Relaxed structures: Fm-3m Al(100) on Ia-3d Y3Al5O12(100)

18 cells of Al(100) on 1 of Y3Al5O12(100), with [010] along [001]; the film is strained by +0.4% and +0.4% in the plane and −0.3% along its normal. The learned potential PET-MAD placed the film on the substrate, for up to three pairs of terminations. DFT then relaxed up to 6 Å on each side of the interface, with the rest of the substrate held and the rest of the film rigid, and the same atoms of each slab alone.

The interface (Al178O168Y42), relaxed in r2SCAN+rVV10:
388
Lattice="11.9803 0 0 0 11.9803 0 0 0 46.08" pbc="T T F"
O 3.439 8.163 6.515
Y 3.051 6.218 6.796
O 6.467 0.231 7.056
O 0.71 5.678 7.102
O 5.258 6.114 7.162
Al 8.244 7.058 7.171
O 7.055 8.278 7.435
O 9.736 7.795 7.611
O 8.181 5.45 7.714
O 1.259 9.338 7.697
O 10.672 3.393 7.761
O 4.756 2.677 7.857
O 2.217 1.452 8.009
Al 3.095 9.035 7.994
Al 6.03 1.472 8.125
O 3.797 10.694 8.108
Al 11.917 4.566 8.236
Y 6.052 10.542 8.193
Al 5.759 7.373 8.271
Y 0.175 7.465 8.258
Y 0.064 1.6 8.447
Y 5.931 4.468 8.375
O 7.38 2.679 8.542
Al 9.175 2.773 8.518
Al 3.051 2.941 8.52
O 3.469 4.728 8.636
O 9.759 1.133 8.683
O 2.385 7.197 8.733
Al 9.351 9.175 8.686
O 8.444 10.629 8.72
O 1.111 3.478 9.004
O 4.723 8.543 9.009
Al 0.687 10.15 9.08
O 11.035 9.409 9.21
O 5.476 0.472 9.538
O 11.26 5.708 9.474
Y 3.119 0.079 9.583
O 6.52 6.376 9.578
O 0.582 11.776 9.553
Al 9.02 11.941 9.733
Al 2.938 5.939 9.813
Y 8.964 5.95 9.83
O 9.313 3.623 10.135
O 8.681 8.306 10.136
O 2.216 9.74 10.096
O 3.353 2.392 10.213
O 5.647 4.16 10.71
O 6.375 10.197 10.704
O 11.594 1.82 10.758
O 0.379 7.727 10.793
O 7.821 0.639 10.914
O 1.749 5.366 10.989
O 4.16 6.527 10.958
O 10.181 11.38 10.984
Y 4.468 9.026 11.22
Al 5.993 0 11.268
Al 5.955 6.003 11.313
Al 11.968 5.985 11.32
Al 7.481 8.982 11.319
Al 0 0.039 11.361
Y 1.491 2.988 11.363
Al 4.508 2.977 11.373
Y 7.472 2.958 11.382
Al 10.475 3.022 11.355
Al 1.443 8.953 11.449
Y 10.499 8.947 11.462
O 1.763 0.623 11.732
O 7.78 5.383 11.688
O 10.187 6.591 11.709
O 4.196 11.361 11.654
O 6.319 7.794 11.933
O 5.641 1.784 11.993
O 11.581 4.232 11.953
O 0.322 10.181 12.012
O 9.354 2.389 12.546
O 3.363 3.601 12.546
O 2.627 8.379 12.546
O 8.617 9.591 12.546
Al 2.995 0 12.831
Y 8.985 0 12.831
Y 2.995 5.99 12.831
Al 8.985 5.99 12.831
O 11.374 0.368 13.116
O 5.384 5.622 13.116
O 0.606 6.359 13.116
O 6.596 11.612 13.116
O 1.213 2.627 13.723
O 7.203 3.363 13.723
O 10.768 8.617 13.723
O 4.777 9.354 13.723
O 3.601 1.213 13.96
O 9.591 4.777 13.96
O 8.379 7.203 13.96
O 2.389 10.768 13.96
Al 0 1.498 14.329
Y 5.99 1.498 14.329
Al 2.995 2.995 14.329
Al 8.985 2.995 14.329
Y 0 4.493 14.329
Al 5.99 4.493 14.329
Al 0 7.488 14.329
Y 5.99 7.488 14.329
Al 2.995 8.985 14.329
Al 8.985 8.985 14.329
Y 0 10.483 14.329
Al 5.99 10.483 14.329
O 8.379 1.213 14.697
O 2.389 4.777 14.697
O 3.601 7.203 14.697
O 9.591 10.768 14.697
O 10.768 2.627 14.935
O 4.777 3.363 14.935
O 1.213 8.617 14.935
O 7.203 9.354 14.935
O 0.606 0.368 15.542
O 6.596 5.622 15.542
O 11.374 6.359 15.542
O 5.384 11.612 15.542
Y 2.995 0 15.826
Al 8.985 0 15.826
Al 2.995 5.99 15.826
Y 8.985 5.99 15.826
O 2.627 2.389 16.111
O 8.617 3.601 16.111
O 9.354 8.379 16.111
O 3.363 9.591 16.111
O 6.359 1.782 16.718
O 0.368 4.208 16.718
O 5.622 7.772 16.718
O 11.612 10.198 16.718
O 10.198 0.606 16.956
O 4.208 5.384 16.956
O 1.782 6.596 16.956
O 7.772 11.374 16.956
Al 0 0 17.324
Al 5.99 0 17.324
Al 1.498 2.995 17.324
Y 4.493 2.995 17.324
Al 7.488 2.995 17.324
Y 10.483 2.995 17.324
Al 0 5.99 17.324
Al 5.99 5.99 17.324
Y 1.498 8.985 17.324
Al 4.493 8.985 17.324
Y 7.488 8.985 17.324
Al 10.483 8.985 17.324
O 4.208 0.606 17.692
O 10.198 5.384 17.692
O 7.772 6.596 17.692
O 1.782 11.374 17.692
O 0.368 1.782 17.93
O 6.359 4.208 17.93
O 11.612 7.772 17.93
O 5.622 10.198 17.93
O 8.617 2.389 18.537
O 2.627 3.601 18.537
O 3.363 8.379 18.537
O 9.354 9.591 18.537
Al 2.995 0 18.821
Y 8.985 0 18.821
Y 2.995 5.99 18.821
Al 8.985 5.99 18.821
O 6.596 0.368 19.106
O 0.606 5.622 19.106
O 5.384 6.359 19.106
O 11.374 11.612 19.106
O 4.777 2.627 19.713
O 10.768 3.363 19.713
O 7.203 8.617 19.713
O 1.213 9.354 19.713
O 2.389 1.213 19.951
O 8.379 4.777 19.951
O 9.591 7.203 19.951
O 3.601 10.768 19.951
Y 0 1.498 20.319
Al 5.99 1.498 20.319
Al 2.995 2.995 20.319
Al 8.985 2.995 20.319
Al 0 4.493 20.319
Y 5.99 4.493 20.319
Y 0 7.488 20.319
Al 5.99 7.488 20.319
Al 2.995 8.985 20.319
Al 8.985 8.985 20.319
Al 0 10.483 20.319
Y 5.99 10.483 20.319
O 9.591 1.213 20.687
O 3.601 4.777 20.687
O 2.389 7.203 20.687
O 8.379 10.768 20.687
O 7.203 2.627 20.925
O 1.213 3.363 20.925
O 4.777 8.617 20.925
O 10.768 9.354 20.925
O 5.384 0.368 21.532
O 11.374 5.622 21.532
O 6.596 6.359 21.532
O 0.606 11.612 21.532
Y 2.995 0 21.817
Al 8.985 0 21.817
Al 2.995 5.99 21.817
Y 8.985 5.99 21.817
O 3.363 2.389 22.101
O 9.354 3.601 22.101
O 8.617 8.379 22.101
O 2.627 9.591 22.101
O 11.631 1.787 22.682
O 5.627 4.223 22.685
O 0.362 7.752 22.703
O 6.35 10.188 22.69
O 7.757 0.594 22.922
O 10.206 11.376 22.928
O 1.786 5.389 22.977
O 4.197 6.588 22.984
Y 1.495 3.002 23.296
Al 4.498 3.018 23.28
Y 7.48 2.978 23.254
Al 10.49 2.978 23.28
Al 0.011 5.98 23.328
Al 5.978 5.998 23.321
Al 1.489 8.968 23.288
Y 4.494 8.998 23.298
Al 7.497 8.999 23.317
Y 10.486 8.98 23.312
Al 0.019 11.97 23.306
Al 5.974 11.974 23.303
O 1.792 0.595 23.695
O 7.767 5.37 23.681
O 10.202 6.562 23.707
O 4.19 11.386 23.701
O 5.627 1.811 23.882
O 11.582 4.2 23.934
O 6.353 7.793 23.924
O 0.366 10.174 23.894
O 9.311 2.338 24.413
O 3.395 3.698 24.477
O 2.603 8.314 24.496
O 8.666 9.605 24.489
Al 8.973 5.958 24.829
Y 8.98 11.931 24.812
Al 2.982 0.003 24.916
Y 3.001 5.991 24.976
O 6.577 11.629 25.049
O 11.39 0.327 25.062
O 5.414 5.652 25.138
O 0.616 6.323 25.149
O 1.236 2.628 25.628
O 7.239 3.365 25.727
O 10.817 8.618 25.704
O 4.735 9.446 25.721
O 3.642 1.317 25.871
O 8.381 7.203 25.902
O 2.312 10.684 25.894
Al 9.024 2.897 26.125
Al 3.025 2.987 26.115
O 9.488 4.766 26.051
Al 2.966 9.016 26.145
Y 5.935 1.497 26.203
Al 0.023 1.474 26.268
Y 11.908 4.428 26.305
Al 6.068 4.532 26.319
Al 0.001 7.469 26.342
Y 6.047 7.588 26.274
Al 8.985 9.01 26.327
Y 0.052 10.488 26.272
Al 5.996 10.538 26.319
O 8.354 1.198 26.645
O 10.725 2.613 26.62
O 7.218 9.382 26.69
O 9.632 10.774 26.675
O 2.369 4.592 26.813
O 3.67 7.382 26.756
O 4.802 3.411 26.893
O 1.249 8.562 27.004
O 5.612 11.731 27.535
O 6.684 5.67 27.565
O 11.385 6.331 27.563
Y 8.957 6.166 27.864
Al 8.945 11.947 27.868
O 9.337 8.292 28.01
Al 0.852 0.555 28.521
Al 3.645 7.167 28.596
Al 2.472 4.692 28.664
Al 4.94 3.137 28.811
Al 1.458 8.631 28.965
Al 5.396 0.33 29.226
Al 5.792 5.547 29.22
Al 11.862 5.963 29.309
Al 3.014 10.869 29.436
Al 2.883 1.828 29.475
Al 7.52 2.54 29.54
Al 0.41 3.079 29.486
Al 10.342 1.246 29.564
Al 9.733 8.753 29.638
Al 9.857 4.005 29.704
Al 5.71 8.515 29.66
Al 7.619 10.583 29.715
Al 11.71 10.562 29.753
Al 1.872 6.443 31.078
Al 3.766 4.497 31.339
Al 9.716 6.492 31.286
Al 7.666 4.58 31.417
Al 11.824 8.352 31.378
Al 3.626 8.546 31.389
Al 7.638 0.574 31.548
Al 7.718 8.499 31.527
Al 5.585 10.558 31.5
Al 5.637 2.506 31.558
Al 5.699 6.582 31.609
Al 9.662 10.634 31.586
Al 3.638 0.51 31.662
Al 11.729 0.564 31.697
Al 11.741 4.527 31.702
Al 1.657 10.487 31.673
Al 9.67 2.486 31.805
Al 1.721 2.56 31.759
Al 5.667 4.537 33.529
Al 3.677 6.541 33.474
Al 7.699 6.537 33.507
Al 11.691 6.548 33.515
Al 1.691 8.49 33.529
Al 9.71 8.522 33.48
Al 7.65 10.507 33.546
Al 1.705 0.533 33.626
Al 5.699 0.539 33.552
Al 9.665 0.514 33.641
Al 3.707 2.548 33.608
Al 7.648 2.571 33.585
Al 1.759 4.593 33.553
Al 9.656 4.577 33.561
Al 5.658 8.553 33.555
Al 3.696 10.5 33.584
Al 11.665 10.502 33.609
Al 11.678 2.553 33.662
Al 3.689 0.545 35.536
Al 7.682 0.545 35.536
Al 11.676 0.545 35.536
Al 1.692 2.542 35.536
Al 5.686 2.542 35.536
Al 9.679 2.542 35.536
Al 3.689 4.538 35.536
Al 7.682 4.538 35.536
Al 11.676 4.538 35.536
Al 1.692 6.535 35.536
Al 5.686 6.535 35.536
Al 9.679 6.535 35.536
Al 3.689 8.532 35.536
Al 7.682 8.532 35.536
Al 11.676 8.532 35.536
Al 1.692 10.528 35.536
Al 5.686 10.528 35.536
Al 9.679 10.528 35.536
Al 1.692 0.544 37.542
Al 5.686 0.544 37.542
Al 9.679 0.544 37.542
Al 3.689 2.541 37.542
Al 7.682 2.541 37.542
Al 11.676 2.541 37.542
Al 1.692 4.537 37.542
Al 5.686 4.537 37.542
Al 9.679 4.537 37.542
Al 3.689 6.534 37.542
Al 7.682 6.534 37.542
Al 11.676 6.534 37.542
Al 1.692 8.531 37.542
Al 5.686 8.531 37.542
Al 9.679 8.531 37.542
Al 3.689 10.527 37.542
Al 7.682 10.527 37.542
Al 11.676 10.527 37.542
Al 3.69 0.543 39.566
Al 7.683 0.543 39.566
Al 11.677 0.543 39.566
Al 1.693 2.539 39.566
Al 5.687 2.539 39.566
Al 9.68 2.539 39.566
Al 3.69 4.536 39.566
Al 7.683 4.536 39.566
Al 11.677 4.536 39.566
Al 1.693 6.533 39.566
Al 5.687 6.533 39.566
Al 9.68 6.533 39.566
Al 3.69 8.53 39.566
Al 7.683 8.53 39.566
Al 11.677 8.53 39.566
Al 1.693 10.526 39.566
Al 5.687 10.526 39.566
Al 9.68 10.526 39.566

The strained slab of Fm-3m Al(100) alone (Al108), relaxed in r2SCAN+rVV10:
108
Lattice="11.9803 0 0 0 11.9803 0 0 0 24" pbc="T T F"
Al 1.681 0.546 6.957
Al 5.674 0.546 6.957
Al 9.668 0.546 6.957
Al 3.677 2.542 6.957
Al 7.671 2.542 6.957
Al 11.664 2.542 6.957
Al 1.681 4.539 6.957
Al 5.674 4.539 6.957
Al 9.668 4.539 6.957
Al 3.677 6.536 6.957
Al 7.671 6.536 6.957
Al 11.664 6.536 6.957
Al 1.681 8.533 6.957
Al 5.674 8.533 6.957
Al 9.668 8.533 6.957
Al 3.677 10.529 6.957
Al 7.671 10.529 6.957
Al 11.664 10.529 6.957
Al 3.677 0.546 8.984
Al 7.67 0.546 8.984
Al 11.664 0.546 8.984
Al 1.68 2.542 8.984
Al 5.674 2.542 8.984
Al 9.667 2.542 8.984
Al 3.677 4.539 8.984
Al 7.67 4.539 8.984
Al 11.664 4.539 8.984
Al 1.68 6.536 8.984
Al 5.674 6.536 8.984
Al 9.667 6.536 8.984
Al 3.677 8.533 8.984
Al 7.67 8.533 8.984
Al 11.664 8.533 8.984
Al 1.68 10.529 8.984
Al 5.674 10.529 8.984
Al 9.667 10.529 8.984
Al 1.68 0.546 11.011
Al 5.673 0.546 11.011
Al 9.666 0.546 11.011
Al 3.676 2.543 11.011
Al 7.67 2.543 11.011
Al 11.663 2.543 11.011
Al 1.68 4.539 11.011
Al 5.673 4.539 11.011
Al 9.666 4.539 11.011
Al 3.676 6.536 11.011
Al 7.67 6.536 11.011
Al 11.663 6.536 11.011
Al 1.68 8.533 11.011
Al 5.673 8.533 11.011
Al 9.666 8.533 11.011
Al 3.676 10.53 11.011
Al 7.67 10.53 11.011
Al 11.663 10.53 11.011
Al 3.676 0.546 13.007
Al 7.669 0.546 13.007
Al 11.662 0.546 13.007
Al 1.679 2.543 13.007
Al 5.672 2.543 13.007
Al 9.666 2.543 13.007
Al 3.676 4.54 13.007
Al 7.669 4.54 13.007
Al 11.662 4.54 13.007
Al 1.679 6.536 13.007
Al 5.672 6.536 13.007
Al 9.666 6.536 13.007
Al 3.676 8.533 13.007
Al 7.669 8.533 13.007
Al 11.662 8.533 13.007
Al 1.679 10.53 13.007
Al 5.672 10.53 13.007
Al 9.666 10.53 13.007
Al 1.679 0.545 15.014
Al 5.672 0.545 15.014
Al 9.666 0.545 15.014
Al 3.676 2.542 15.014
Al 7.669 2.542 15.014
Al 11.663 2.542 15.014
Al 1.679 4.538 15.014
Al 5.672 4.538 15.014
Al 9.666 4.538 15.014
Al 3.676 6.535 15.014
Al 7.669 6.535 15.014
Al 11.663 6.535 15.014
Al 1.679 8.532 15.014
Al 5.672 8.532 15.014
Al 9.666 8.532 15.014
Al 3.676 10.528 15.014
Al 7.669 10.528 15.014
Al 11.663 10.528 15.014
Al 3.677 0.544 17.037
Al 7.67 0.544 17.037
Al 11.664 0.544 17.037
Al 1.68 2.541 17.037
Al 5.673 2.541 17.037
Al 9.667 2.541 17.037
Al 3.677 4.537 17.037
Al 7.67 4.537 17.037
Al 11.664 4.537 17.037
Al 1.68 6.534 17.037
Al 5.673 6.534 17.037
Al 9.667 6.534 17.037
Al 3.677 8.531 17.037
Al 7.67 8.531 17.037
Al 11.664 8.531 17.037
Al 1.68 10.527 17.037
Al 5.673 10.527 17.037
Al 9.667 10.527 17.037
